Relaxed point defects in Zn2Sn2SbAs3 (C2)

Each is one defect in a periodic cell, named by the atoms that it adds and removes. Nearby atoms may have rearranged, and its site needn't be the most stable one. Unless it was free, the lattice is the bulk crystal's, which may come from another functional.

One As vacancy (As17Sb6Sn12Zn12, charge -3), relaxed in r2SCAN+rVV10:
47
Lattice="-4.011 8.9152 -5.3314 4.011 8.9152 5.3314 5.3056 0 -10.6667" pbc="T T T"
As 2.542 7.439 -11.874
Zn 0.745 9.322 -11.616
Sb 5.175 16.572 -10.562
Sb 5.365 4.397 -10.425
Zn 3.227 5.903 -9.956
Zn 3.16 11.966 -10.02
As 1.351 10.384 -9.424
As 1.487 4.265 -9.291
Sn 5.987 8.84 -8.637
Sn 5.967 14.768 -8.576
Sn 5.605 2.154 -8.467
As 3.978 7.264 -8.002
As 3.981 13.138 -7.999
Sn 2.383 2.111 -7.53
Sn 1.969 8.842 -7.365
Sn 1.991 14.762 -7.421
As 6.478 4.279 -6.699
As -0.091 7.361 -6.596
As 6.607 10.387 -6.585
As -0.056 13.322 -6.55
Zn 4.721 5.901 -6.05
Zn -1.939 8.921 -6.03
Zn 4.803 11.968 -5.978
Sb 2.591 4.382 -5.588
Sb 2.78 16.562 -5.431
Sb 2.7 10.515 -5.245
Zn 0.594 5.883 -4.729
Zn 0.572 11.92 -4.58
Zn 7.182 9.31 -4.4
As 5.406 7.425 -4.127
As -1.265 10.335 -4.138
Sn 3.436 14.72 -3.356
Sn 3.306 2.925 -3.318
Sn 3.301 8.719 -3.175
As 1.329 1.301 -2.668
As 1.325 7.056 -2.669
As 1.327 13.277 -2.663
Sn -0.65 8.72 -2.157
Sn -0.649 2.923 -2.02
Sn -0.777 14.729 -1.975
As 3.928 10.332 -1.199
Zn 2.088 11.918 -0.753
Zn 2.062 5.885 -0.609
Sb -0.04 10.516 -0.089
Zn 4.592 8.919 0.697
As 2.709 13.325 1.217
As 2.743 7.362 1.262

One As vacancy (As17Sb6Sn12Zn12, charge +1), relaxed in r2SCAN+rVV10:
47
Lattice="-4.011 8.9152 -5.3314 4.011 8.9152 5.3314 5.3056 0 -10.6667" pbc="T T T"
As 2.582 7.319 -11.904
Zn 0.749 8.894 -11.485
Sb 5.349 4.521 -10.594
Zn 3.225 5.886 -10.013
Zn 3.285 11.562 -9.591
As 1.292 10.221 -9.453
Sn 6.007 14.736 -8.666
Sn 6.046 8.794 -8.645
Sn 6.159 3.157 -8.242
As 4.046 7.182 -8.075
As 4.098 1.355 -8.022
As 3.984 13.192 -7.987
Sn 2.015 2.801 -7.428
Sn 1.986 8.708 -7.388
Sn 1.936 14.701 -7.386
As 6.591 10.332 -6.562
As -0.099 7.325 -6.534
As -0.125 13.291 -6.528
Zn -1.907 8.953 -6.083
Zn 4.763 11.903 -6.048
Zn 4.537 6.218 -5.933
Sb 2.689 4.527 -5.351
Sb 2.647 10.505 -5.372
Sb 2.647 16.459 -5.369
Zn 0.557 5.92 -4.625
Zn 7.37 8.98 -4.649
Zn 0.491 11.784 -4.645
As 5.475 7.426 -4.078
As -1.437 10.349 -4.09
As 5.374 13.296 -4.109
Sn 3.326 8.798 -3.286
Sn 3.3 14.731 -3.285
Sn 3.329 2.834 -3.244
As 1.308 1.251 -2.705
As 1.326 7.215 -2.704
As 1.284 13.122 -2.739
Sn -0.704 8.774 -2.124
Sn -0.884 14.501 -2.115
Sn -0.659 2.837 -2.022
As 3.937 10.335 -1.232
Zn 2.127 11.951 -0.78
Zn 2.037 5.99 -0.732
Sb 0.033 10.521 -0.076
Sb -0.03 16.343 -0.146
Zn 4.573 8.925 0.673
As 2.77 7.304 1.218
As 2.742 13.268 1.226

One As vacancy (As17Sb6Sn12Zn12, charge -1), relaxed in r2SCAN+rVV10:
47
Lattice="-4.011 8.9152 -5.3314 4.011 8.9152 5.3314 5.3056 0 -10.6667" pbc="T T T"
Sn 1.787 11.227 -13.488
As 2.68 7.332 -11.863
As 2.576 13.303 -11.908
Zn 0.988 9.1 -11.507
Sb 5.205 16.647 -10.515
Sb 5.346 4.273 -10.322
Zn 3.226 11.966 -9.969
Zn 3.278 5.858 -9.921
As 1.397 10.39 -9.425
Sn 5.977 8.827 -8.627
Sn 5.99 14.767 -8.594
As 3.98 7.244 -8.002
As 3.98 13.186 -8
Sn 1.983 8.827 -7.375
Sn 1.97 14.767 -7.405
As -0.08 7.385 -6.563
As 6.562 10.391 -6.577
As -0.075 13.302 -6.565
Zn 4.68 5.859 -6.08
Zn -1.908 8.979 -5.993
Zn 4.734 11.968 -6.03
Sb 2.614 4.274 -5.68
Sb 2.756 16.649 -5.487
Sb 2.658 10.511 -5.251
Zn 0.616 5.834 -4.76
Zn 0.554 11.948 -4.573
Zn 6.969 9.091 -4.503
As 5.277 7.33 -4.136
As -1.269 10.36 -4.057
As 5.382 13.303 -4.091
Sn 3.379 14.841 -3.362
Sn 3.304 2.887 -3.345
Sn 3.235 8.7 -3.192
As 1.327 1.283 -2.667
As 1.326 6.977 -2.667
As 1.328 13.325 -2.668
Sn 6.173 11.225 -2.514
Sn -0.583 8.699 -2.142
Sn -0.65 2.887 -1.989
Sn -0.725 14.839 -1.973
As 3.923 10.359 -1.277
Zn 2.101 11.949 -0.762
Zn 2.038 5.835 -0.574
Sb -0.004 10.511 -0.084
Zn 4.564 8.978 0.659
As 2.734 7.385 1.228
As 2.729 13.302 1.232

One Sb vacancy (As18Sb5Sn12Zn12, charge -3), loosely relaxed in r2SCAN+rVV10:
47
Lattice="-4.011 8.9152 -5.3314 4.011 8.9152 5.3314 5.3056 0 -10.6667" pbc="T T T"
As 2.68 7.156 -11.764
Zn 0.874 8.931 -11.55
Zn 3.178 11.874 -10.055
Zn 3.53 5.55 -9.861
As 1.357 10.289 -9.484
Sn 5.651 3.77 -9.252
Sn 6.015 8.824 -8.59
Sn 5.989 14.677 -8.574
As 4.211 1.523 -8.176
As 4.024 7.192 -8.018
As 3.955 13.075 -8.021
Sn 2.025 2.747 -7.428
Sn 1.995 8.745 -7.413
Sn 1.964 14.68 -7.404
As 6.52 4.354 -6.671
As -0.092 7.375 -6.553
As 6.695 10.409 -6.581
As -0.077 13.16 -6.545
Zn 4.809 5.968 -6.012
Zn -1.861 9.074 -5.985
Zn 4.75 11.807 -6.03
Sb 2.647 4.543 -5.367
Sb 2.694 16.505 -5.408
Sb 2.631 10.411 -5.241
Zn 0.513 5.904 -4.631
Zn 7.256 9.024 -4.614
Zn 0.455 11.733 -4.575
As 5.424 7.388 -4.092
As 5.386 13.261 -4.109
As -1.565 10.499 -4.004
Sn 3.267 2.752 -3.31
Sn 3.336 14.739 -3.304
Sn 3.298 8.64 -3.171
As 1.306 13.166 -2.705
As 1.201 1.302 -2.631
As 1.315 6.986 -2.531
Sn -0.729 8.682 -2.217
Sn -0.705 14.692 -1.95
Sn -0.539 3.22 -1.745
As 3.921 10.297 -1.198
Zn 2.056 11.885 -0.735
Zn 2.056 5.685 -0.559
Sb -0.037 10.415 -0.094
Sb 0.045 16.481 0.051
Zn 4.542 8.885 0.739
As 2.708 13.242 1.23
As 2.691 7.249 1.259

One Sb vacancy (As18Sb5Sn12Zn12, charge -1), loosely relaxed in r2SCAN+rVV10:
47
Lattice="-4.011 8.9152 -5.3314 4.011 8.9152 5.3314 5.3056 0 -10.6667" pbc="T T T"
As 2.593 7.272 -11.928
As 2.585 13.198 -11.915
Zn 0.78 8.94 -11.474
Zn 3.101 6.003 -9.918
Zn 3.188 11.873 -9.931
As 1.362 10.279 -9.455
Sn 5.899 3.251 -9.005
Sn 5.985 14.652 -8.672
Sn 6.039 8.814 -8.586
As 4.119 1.369 -8.093
As 4.064 7.149 -8.015
As 3.954 13.125 -7.96
Sn 2.034 2.757 -7.388
Sn 1.989 8.7 -7.43
Sn 1.947 14.716 -7.359
As -0.085 7.325 -6.572
As 6.7 10.362 -6.56
As -0.121 13.216 -6.548
Zn -1.9 8.955 -6.075
Zn 4.788 11.786 -6.066
Zn 4.831 5.877 -6.034
Sb 2.654 4.548 -5.339
Sb 2.652 10.425 -5.338
Sb 2.651 16.515 -5.338
Zn 0.478 5.877 -4.645
Zn 7.204 8.959 -4.599
Zn 0.516 11.787 -4.61
As 5.39 7.326 -4.105
As -1.396 10.363 -4.116
As 5.425 13.216 -4.128
Sn 3.271 2.757 -3.288
Sn 3.355 14.715 -3.318
Sn 3.315 8.7 -3.245
As 1.239 7.149 -2.661
As 1.352 13.122 -2.714
As 1.187 1.368 -2.58
Sn -0.736 8.813 -2.09
Sn -0.68 14.651 -2.004
Sn -0.595 3.249 -1.673
As 3.944 10.278 -1.219
Zn 2.205 6.005 -0.757
Zn 2.119 11.873 -0.742
Sb -0.001 10.501 -0.004
Sb -0.003 16.455 -0.005
Zn 4.523 8.942 0.801
As 2.721 13.2 1.239
As 2.711 7.272 1.254

One Zn vacancy (As18Sb6Sn12Zn11, charge -2), relaxed in r2SCAN+rVV10:
47
Lattice="-4.011 8.9152 -5.3314 4.011 8.9152 5.3314 5.3056 0 -10.6667" pbc="T T T"
As 2.39 7.473 -11.904
As 2.558 13.265 -11.901
Sb 5.275 10.5 -10.675
Sb 5.268 4.558 -10.629
Sb 5.305 16.436 -10.646
Zn 3.156 6.035 -10.047
Zn 3.087 11.8 -9.935
As 1.246 10.174 -9.561
Sn 5.879 2.747 -8.578
Sn 6.028 8.778 -8.609
Sn 5.971 14.704 -8.554
As 3.994 7.213 -8.02
As 3.928 13.126 -8.022
As 3.954 1.137 -7.788
Sn 1.986 2.82 -7.462
Sn 1.979 8.816 -7.429
Sn 2.003 14.782 -7.298
As -0.054 7.35 -6.561
As 6.61 10.324 -6.534
As -0.065 13.307 -6.543
Zn 4.759 11.909 -6.057
Zn 4.741 5.936 -6.047
Zn -1.9 8.914 -6.04
Sb 3.037 16.661 -5.469
Sb 2.632 4.541 -5.348
Sb 2.66 10.504 -5.317
Zn 0.546 5.94 -4.622
Zn 0.537 11.882 -4.608
Zn 7.236 8.963 -4.531
As 5.396 7.332 -4.104
As -1.306 10.323 -4.089
As 5.355 13.345 -4.127
Sn 3.288 14.815 -3.351
Sn 3.387 2.827 -3.27
Sn 3.332 8.744 -3.266
As 1.347 1.267 -2.677
As 1.351 13.163 -2.667
As 1.321 7.178 -2.646
Sn -0.658 2.835 -2.06
Sn -0.734 8.706 -2.052
Sn -0.681 14.697 -2.047
As 3.945 10.312 -1.229
Zn 2.09 5.921 -0.668
Zn 2.095 11.863 -0.711
Zn 4.755 8.863 0.641
As 2.817 7.359 1.215
As 2.712 13.286 1.221

One Sn vacancy (As18Sb6Sn11Zn12, charge -4), loosely relaxed in r2SCAN+rVV10:
47
Lattice="-4.011 8.9152 -5.3314 4.011 8.9152 5.3314 5.3056 0 -10.6667" pbc="T T T"
As 2.638 7.324 -11.859
Zn 0.741 8.977 -11.572
Sb 5.223 10.477 -10.715
Sb 5.494 4.169 -10.205
Zn 3.116 12.021 -10.136
Zn 3.432 5.826 -10.002
As 1.345 10.349 -9.508
Sn 5.997 8.809 -8.613
Sn 5.986 14.733 -8.595
As 4.234 1.534 -8.12
As 4.001 7.206 -7.997
As 3.975 13.115 -8.048
Sn 2.055 2.709 -7.432
Sn 1.993 8.802 -7.444
Sn 1.972 14.698 -7.393
As 6.501 4.268 -6.888
As -0.071 7.385 -6.569
As 6.635 10.332 -6.546
As -0.099 13.291 -6.54
Zn 4.866 5.869 -6.056
Zn -1.822 9.057 -5.952
Zn 4.763 11.872 -6.039
Sb 2.638 4.559 -5.385
Sb 2.695 16.47 -5.357
Sb 2.619 10.505 -5.31
Zn 0.549 5.95 -4.619
Zn 0.397 11.77 -4.591
Zn 7.259 8.99 -4.465
As 5.406 7.342 -4.124
As 5.427 13.292 -4.103
As -1.619 10.516 -4.007
Sn 3.3 2.847 -3.287
Sn 3.314 8.719 -3.256
Sn 3.336 14.7 -3.282
As 1.294 1.281 -2.656
As 1.283 13.167 -2.69
As 1.32 7.141 -2.6
Sn -0.707 8.812 -2.24
Sn -0.765 14.708 -1.976
Sn -0.618 2.97 -1.919
As 3.902 10.329 -1.23
Zn 2.031 11.877 -0.727
Zn 1.92 5.833 -0.59
Sb 0.04 16.497 0.011
Zn 4.564 8.921 0.702
As 2.739 7.345 1.243
As 2.718 13.277 1.224

One interstitial As atom (As19Sb6Sn12Zn12, charge +1), relaxed in r2SCAN+rVV10:
49
Lattice="-4.011 8.9152 -5.3314 4.011 8.9152 5.3314 5.3056 0 -10.6667" pbc="T T T"
As 3.094 6.699 -12.1
As 2.549 13.287 -11.895
Zn 0.602 9.697 -11.243
Sb 5.19 10.432 -10.669
Sb 5.331 4.606 -10.604
As 1.489 7.613 -10.543
Zn 3.178 11.934 -9.957
Zn 3.196 5.669 -9.568
As 1.221 10.684 -9.185
Sn 5.954 14.542 -8.83
Sn 6.031 2.821 -8.624
Sn 6.027 8.796 -8.582
As 3.937 1.32 -8.086
As 3.983 13.094 -7.988
As 4.034 7.24 -7.924
Sn 1.922 8.761 -7.471
Sn 1.997 14.693 -7.412
Sn 1.895 2.772 -7.337
As -0.1 7.337 -6.551
As 6.589 10.335 -6.512
Zn -1.892 8.916 -6.052
Zn 4.751 5.932 -6.013
Zn 4.719 11.829 -6.026
Sb 2.601 10.477 -5.368
Sb 2.619 4.578 -5.35
Sb 2.767 16.378 -5.318
Zn 0.51 5.918 -4.642
Zn 7.211 8.852 -4.644
Zn 0.549 11.884 -4.604
As 5.398 7.318 -4.112
As -1.274 10.303 -4.132
As 5.263 13.175 -4.029
Sn 3.334 8.738 -3.33
Sn 3.241 14.631 -3.177
Sn 3.179 3.098 -3.071
As 1.35 7.179 -2.711
As 1.322 1.336 -2.599
As 1.264 13.057 -2.594
Sn -0.669 8.73 -2.14
Sn -0.703 14.691 -2.058
Sn -0.71 2.876 -2.022
As 3.911 10.198 -1.224
As 3.91 4.559 -1.041
Zn 2.065 6.114 -0.656
Zn 2.05 11.712 -0.707
Sb 0.005 16.456 -0.041
Zn 4.639 9.011 0.764
As 2.757 13.165 1.125
As 2.814 7.41 1.259

One interstitial As atom (As19Sb6Sn12Zn12, charge +3), loosely relaxed in r2SCAN+rVV10:
49
Lattice="-4.011 8.9152 -5.3314 4.011 8.9152 5.3314 5.3056 0 -10.6667" pbc="T T T"
As 2.52 7.484 -12.166
As 2.599 13.205 -11.879
Zn 0.688 8.96 -11.418
Sb 5.241 10.488 -10.696
Zn 3.474 6.514 -10.297
Zn 3.157 11.834 -9.897
As 1.33 10.288 -9.463
Sn 6.142 8.736 -8.736
Sn 5.96 14.633 -8.711
Sn 6.069 2.719 -8.591
As 3.617 4.8 -8.451
As 3.936 1.252 -8.049
As 3.957 13.121 -8.001
As 3.985 7.3 -7.933
Sn 1.855 8.823 -7.356
Sn 1.956 14.685 -7.361
Sn 1.798 2.567 -7.231
As 6.592 10.198 -6.589
As -0.112 13.257 -6.567
As -0.11 7.321 -6.52
Zn 4.833 11.808 -6.165
Zn -1.927 8.9 -6.092
Zn 4.799 5.861 -5.952
Sb 2.573 4.509 -5.367
Sb 2.712 10.535 -5.303
Sb 2.683 16.437 -5.34
Zn 0.493 5.896 -4.62
Zn 7.206 8.841 -4.629
Zn 0.581 11.913 -4.641
As -1.214 10.303 -4.211
As 5.384 7.297 -4.086
As 5.316 13.086 -4.007
Sn 3.319 2.819 -3.29
Sn 3.304 8.688 -3.306
Sn 3.336 14.732 -3.261
As 1.317 1.273 -2.661
As 1.297 7.146 -2.711
As 1.377 13.093 -2.669
Sn -0.62 8.809 -2.166
Sn -0.739 2.77 -2.104
Sn -0.646 14.623 -2.01
As 3.781 10.088 -1.136
Zn 2.17 6.008 -0.766
Zn 2.076 11.805 -0.729
Sb 0.047 4.509 -0.023
Sb 0 16.439 -0.028
Zn 4.595 8.82 0.808
As 2.814 7.207 1.243
As 2.716 13.218 1.18

One interstitial As atom (As19Sb6Sn12Zn12, charge -1), loosely relaxed in r2SCAN+rVV10:
49
Lattice="-4.011 8.9152 -5.3314 4.011 8.9152 5.3314 5.3056 0 -10.6667" pbc="T T T"
Sn 2.472 11.767 -13.913
As 1.021 9.728 -13.373
As 2.691 13.389 -11.872
As 2.693 7.184 -11.78
Zn 0.898 8.792 -11.184
Sb 5.151 10.535 -10.804
Sb 5.343 4.459 -10.59
Sb 5.193 16.845 -10.354
Zn 3.134 11.933 -9.938
Zn 3.217 5.775 -9.823
As 1.353 10.344 -9.376
As 3.219 1.97 -9.063
Sn 5.911 8.776 -8.834
Sn 5.962 14.794 -8.603
As 3.934 7.243 -8.035
As 3.978 13.188 -8.018
Sn 1.589 2.802 -7.351
Sn 1.957 14.723 -7.404
Sn 1.947 8.807 -7.327
As 6.509 10.265 -6.789
As -0.157 7.402 -6.561
As -0.061 13.267 -6.56
Zn 4.682 5.797 -6.238
Zn 4.871 11.969 -6.094
Zn -1.946 9.027 -6.027
Sb 2.574 16.626 -5.458
Sb 2.571 4.51 -5.416
Sb 2.836 10.533 -5.337
Zn 6.677 8.798 -4.777
Zn 0.48 5.911 -4.692
Zn 0.805 11.969 -4.659
As 5.11 7.127 -4.171
As -0.904 10.305 -4.22
As 5.198 13.383 -4.076
Sn 3.222 14.9 -3.362
Sn 3.285 2.846 -3.297
Sn 3.22 8.72 -3.272
As 1.286 1.274 -2.704
As 1.274 7.094 -2.698
As 1.263 13.327 -2.701
Sn -0.72 2.831 -2.077
Sn -0.683 8.698 -2.13
Sn -0.614 14.987 -1.884
As 3.623 10.264 -1.18
Zn 1.915 11.979 -0.786
Zn 2.076 5.871 -0.733
Zn 4.415 8.922 0.713
As 2.668 7.294 1.201
As 2.643 13.295 1.182

One interstitial As atom (As19Sb6Sn12Zn12, charge -3), relaxed in r2SCAN+rVV10:
49
Lattice="-4.011 8.9152 -5.3314 4.011 8.9152 5.3314 5.3056 0 -10.6667" pbc="T T T"
Sn 2.228 11.101 -13.312
As 2.531 7.467 -12.005
As 2.627 13.335 -11.926
Zn 1.122 9.418 -11.631
Sb 5.175 10.358 -10.567
Zn 3.028 6.068 -10.076
Zn 3.219 11.986 -9.952
As 1.387 10.391 -9.398
As 4.193 3.106 -9.269
Sn 5.963 14.74 -8.634
Sn 6.046 8.952 -8.254
As 3.996 7.189 -8.125
As 4.025 13.139 -7.948
Sn 1.69 2.757 -7.505
Sn 1.993 8.706 -7.426
Sn 1.978 14.717 -7.39
As -0.116 7.362 -6.574
As -0.021 13.25 -6.535
Zn 4.611 5.747 -6.268
Zn -1.88 8.973 -6.022
Zn 4.911 11.987 -5.956
As 7.044 10.732 -5.848
Sb 2.732 16.715 -5.551
Sb 2.544 4.424 -5.452
Sb 2.828 10.468 -5.413
Zn 0.518 5.894 -4.699
Zn 0.734 11.841 -4.661
Zn 7.084 8.605 -4.583
As 5.229 7.074 -4.253
As -1.069 10.291 -4.147
As 5.165 13.502 -4.05
Sn 3.064 14.884 -3.358
Sn 3.306 2.837 -3.289
Sn 3.35 8.705 -3.315
As 1.319 1.269 -2.692
As 1.411 7.059 -2.714
As 1.255 13.121 -2.657
As 7.136 9.537 -2.349
Sn -0.539 3.03 -2.115
Sn -0.542 8.682 -2.104
Sn -0.692 14.756 -2.132
As 3.641 10.314 -1.228
Zn 1.813 11.827 -0.687
Zn 2.296 6.015 -0.645
Sb -0.021 4.906 -0.174
Sb 0.011 16.471 -0.038
Zn 4.548 8.97 0.625
As 2.651 13.285 1.107
As 2.72 7.482 1.241

One interstitial As atom (As19Sb6Sn12Zn12, charge +2, atomic moments summing to 0.6 μB), loosely relaxed in r2SCAN+rVV10:
49
Lattice="-4.011 8.9152 -5.3314 4.011 8.9152 5.3314 5.3056 0 -10.6667" pbc="T T T"
As 2.582 7.454 -12.099
As 2.557 13.218 -11.888
Zn 0.751 8.927 -11.378
Sb 5.263 10.513 -10.697
Zn 3.553 6.641 -10.152
Zn 3.166 11.861 -9.932
As 1.342 10.32 -9.45
As 3.408 4.647 -8.708
Sn 5.978 14.645 -8.673
Sn 6.023 2.709 -8.585
Sn 6.15 8.867 -8.644
As 3.945 1.169 -8.015
As 3.948 13.139 -8.018
As 4.087 7.431 -7.921
Sn 1.92 8.828 -7.381
Sn 1.943 14.707 -7.385
Sn 1.811 2.487 -7.197
As -0.06 7.316 -6.561
As 6.671 10.294 -6.529
As -0.121 13.286 -6.547
Zn 4.766 11.746 -6.228
Zn 4.728 5.866 -6.102
Zn -1.89 8.881 -6.079
Sb 2.577 4.497 -5.393
Sb 2.653 10.52 -5.307
Sb 2.712 16.415 -5.339
Zn 0.507 5.893 -4.646
Zn 7.201 8.81 -4.623
Zn 0.557 11.928 -4.626
As 5.355 7.263 -4.153
As -1.224 10.307 -4.194
As 5.164 12.864 -4.022
Sn 3.32 2.846 -3.287
Sn 3.314 8.683 -3.314
Sn 3.347 14.685 -3.269
As 1.345 1.264 -2.655
As 1.304 7.141 -2.721
As 1.345 13.114 -2.657
Sn -0.603 8.813 -2.156
Sn -0.672 2.817 -2.107
Sn -0.682 14.631 -2.003
As 3.762 10.048 -1.108
Zn 2.173 6.068 -0.733
Zn 2.089 11.812 -0.74
Sb 0.045 4.524 -0.002
Sb 0.016 16.431 -0.015
Zn 4.618 8.788 0.823
As 2.721 13.231 1.17
As 2.777 7.268 1.29

One interstitial As atom (As19Sb6Sn12Zn12, charge -2, atomic moments summing to 0.6 μB), relaxed in r2SCAN+rVV10:
49
Lattice="-4.011 8.9152 -5.3314 4.011 8.9152 5.3314 5.3056 0 -10.6667" pbc="T T T"
Sn 2.22 11.11 -13.328
As 2.555 7.433 -11.979
As 2.626 13.322 -11.913
Zn 1.101 9.365 -11.629
Sb 5.17 10.385 -10.59
Zn 3.071 6.054 -10.024
Zn 3.214 11.99 -9.935
As 1.388 10.383 -9.41
As 4.152 3.09 -9.269
Sn 5.963 14.738 -8.636
Sn 6.059 8.978 -8.28
As 4.015 7.22 -8.104
As 4.027 13.139 -7.943
Sn 1.68 2.735 -7.428
Sn 1.997 8.722 -7.424
Sn 1.981 14.71 -7.408
As -0.112 7.379 -6.576
As -0.022 13.251 -6.529
Zn 4.616 5.751 -6.269
Zn -1.88 8.984 -6.034
Zn 4.894 11.972 -5.959
As 7.022 10.718 -5.877
Sb 2.678 16.741 -5.585
Sb 2.543 4.451 -5.431
Sb 2.811 10.473 -5.4
Zn 0.494 5.898 -4.706
Zn 0.723 11.854 -4.651
Zn 7.088 8.593 -4.626
As 5.225 7.082 -4.255
As -1.069 10.281 -4.138
As 5.218 13.448 -4.032
Sn 3.165 14.894 -3.375
Sn 3.318 2.847 -3.288
Sn 3.343 8.703 -3.312
As 1.324 1.282 -2.69
As 1.397 7.059 -2.727
As 1.277 13.186 -2.701
As 7.14 9.519 -2.373
Sn -0.542 3.02 -2.118
Sn -0.541 8.682 -2.096
Sn -0.698 14.756 -2.127
As 3.61 10.3 -1.206
Zn 2.3 6.027 -0.676
Zn 1.81 11.875 -0.73
Sb 0.015 4.856 -0.14
Sb 0.021 16.469 -0.042
Zn 4.51 8.98 0.662
As 2.646 13.281 1.108
As 2.698 7.457 1.244

One interstitial Sb atom (As18Sb7Sn12Zn12, charge +1), relaxed in r2SCAN+rVV10:
49
Lattice="-4.011 8.9152 -5.3314 4.011 8.9152 5.3314 5.3056 0 -10.6667" pbc="T T T"
As 3.317 6.542 -12.261
As 2.547 13.246 -11.906
Zn 0.523 9.859 -11.287
Sb 5.267 4.633 -10.663
Sb 5.14 10.377 -10.688
Sb 1.687 7.717 -10.614
Zn 3.157 11.912 -9.953
Zn 3.189 5.626 -9.453
As 1.179 10.693 -9.165
Sn 5.945 14.527 -8.9
Sn 6.01 2.836 -8.675
Sn 6.01 8.771 -8.585
As 3.88 1.367 -8.149
As 3.98 13.097 -8.003
As 4.064 7.211 -7.838
Sn 1.915 8.726 -7.473
Sn 2.009 14.698 -7.371
Sn 1.836 2.775 -7.346
As -0.111 7.323 -6.533
As 6.562 10.32 -6.521
Zn -1.89 8.914 -6.075
Zn 4.782 5.881 -5.96
Zn 4.715 11.844 -6.035
Sb 2.611 4.56 -5.357
Sb 2.602 10.471 -5.391
Sb 2.773 16.408 -5.3
Zn 7.213 8.828 -4.671
Zn 0.491 5.868 -4.647
Zn 0.543 11.863 -4.619
As -1.291 10.297 -4.15
As 5.435 7.286 -4.093
As 5.208 13.19 -4.021
Sn 3.372 8.72 -3.375
Sn 3.201 14.65 -3.167
Sn 3.136 3.11 -3.054
As 1.408 7.159 -2.767
As 1.299 1.322 -2.617
As 1.241 13.048 -2.61
Sn -0.614 8.697 -2.21
Sn -0.745 2.849 -2.054
Sn -0.732 14.675 -2.083
As 3.879 10.164 -1.245
As 3.906 4.564 -1.029
Zn 2.052 6.118 -0.681
Zn 1.998 11.657 -0.75
Sb 0.003 16.453 -0.09
Zn 4.625 8.989 0.742
As 2.732 13.103 1.066
As 2.789 7.399 1.24

One interstitial Sb atom (As18Sb7Sn12Zn12, charge +3), loosely relaxed in r2SCAN+rVV10:
49
Lattice="-4.011 8.9152 -5.3314 4.011 8.9152 5.3314 5.3056 0 -10.6667" pbc="T T T"
As 2.518 7.407 -12.037
As 2.606 13.208 -11.957
Zn 0.724 8.977 -11.428
Sb 5.211 10.547 -10.701
Sb 5.276 16.489 -10.641
Zn 3.124 6.116 -10.139
Zn 3.109 11.86 -9.888
As 1.337 10.275 -9.438
Sn 6.296 2.638 -8.763
Sn 6.078 8.823 -8.681
Sn 5.964 14.679 -8.676
As 3.987 1.405 -8
Sb 4.012 4.56 -7.983
As 3.977 7.339 -8.004
As 3.977 13.133 -8.006
Sn 1.68 2.657 -7.267
Sn 1.87 8.815 -7.321
Sn 1.994 14.677 -7.325
As -0.118 7.307 -6.572
As 6.616 10.283 -6.566
As -0.056 13.253 -6.528
Zn -1.945 8.858 -6.13
Zn 4.838 11.862 -6.119
Zn 4.786 6.154 -5.84
Sb 2.675 16.49 -5.361
Sb 2.549 4.546 -5.288
Sb 2.746 10.537 -5.307
Zn 0.437 5.981 -4.612
Zn 7.238 8.992 -4.577
Zn 0.629 11.886 -4.609
As -1.048 10.122 -4.216
As 5.354 13.216 -4.067
As 5.447 7.421 -3.954
Sn 3.273 8.719 -3.28
Sn 3.324 14.739 -3.315
Sn 3.353 2.811 -3.243
As 1.326 1.287 -2.668
As 1.33 7.116 -2.668
As 1.32 13.172 -2.67
Sn -0.7 2.812 -2.092
Sn -0.618 8.709 -2.046
Sn -0.678 14.752 -2.035
As 3.714 10.148 -1.124
Zn 2.213 5.972 -0.725
Zn 2.024 11.897 -0.728
Sb 0.101 4.546 -0.046
Zn 4.593 8.869 0.788
As 2.762 7.319 1.224
As 2.711 13.257 1.195

One interstitial Sb atom (As18Sb7Sn12Zn12, charge -1), loosely relaxed in r2SCAN+rVV10:
49
Lattice="-4.011 8.9152 -5.3314 4.011 8.9152 5.3314 5.3056 0 -10.6667" pbc="T T T"
As 2.6 7.43 -12.061
Zn 0.765 8.913 -11.373
Sb 4.941 10.421 -10.699
Sb 5.24 16.438 -10.687
Zn 3.432 6.292 -10.09
Zn 2.956 11.918 -9.931
As 1.678 4.68 -9.701
As 1.288 10.259 -9.385
Sn 6.157 2.775 -8.718
Sn 5.957 8.806 -8.662
Sn 5.929 14.678 -8.653
As 4.162 1.24 -8.068
As 3.948 7.329 -7.967
As 3.954 13.09 -8.02
Sn 2.621 3.246 -7.681
Sn 2.007 14.715 -7.405
Sn 2.02 8.99 -7.146
As 6.45 4.331 -6.596
As -0.04 7.354 -6.626
As 6.619 10.326 -6.615
As -0.043 13.277 -6.606
Zn 4.775 6.052 -6.066
Zn -1.929 8.816 -6.108
Zn 4.923 11.974 -6.062
Sb 2.712 4.677 -5.305
Sb 2.706 16.414 -5.325
Sb 2.949 10.734 -4.864
Zn 0.386 5.791 -4.816
Zn 7.213 8.981 -4.642
Zn 0.636 11.967 -4.626
As -1.126 10.306 -4.298
As 5.459 7.362 -4.11
Sn 3.295 2.817 -3.315
Sn 3.224 8.458 -3.246
Sn 3.434 14.621 -3.248
As 1.171 6.917 -2.779
As 1.301 1.261 -2.668
As 1.151 13.29 -2.649
Sn -0.63 8.74 -2.246
Sb 3.971 11.71 -2.217
Sn -0.688 2.847 -2.116
Sn -0.882 14.724 -2.051
As 3.144 9.638 -0.925
Zn 2.122 5.893 -0.735
Zn 1.626 11.867 -0.689
Sb 0.025 4.554 -0.029
Zn 4.629 8.81 0.785
As 2.597 13.187 1.122
As 2.673 7.313 1.215
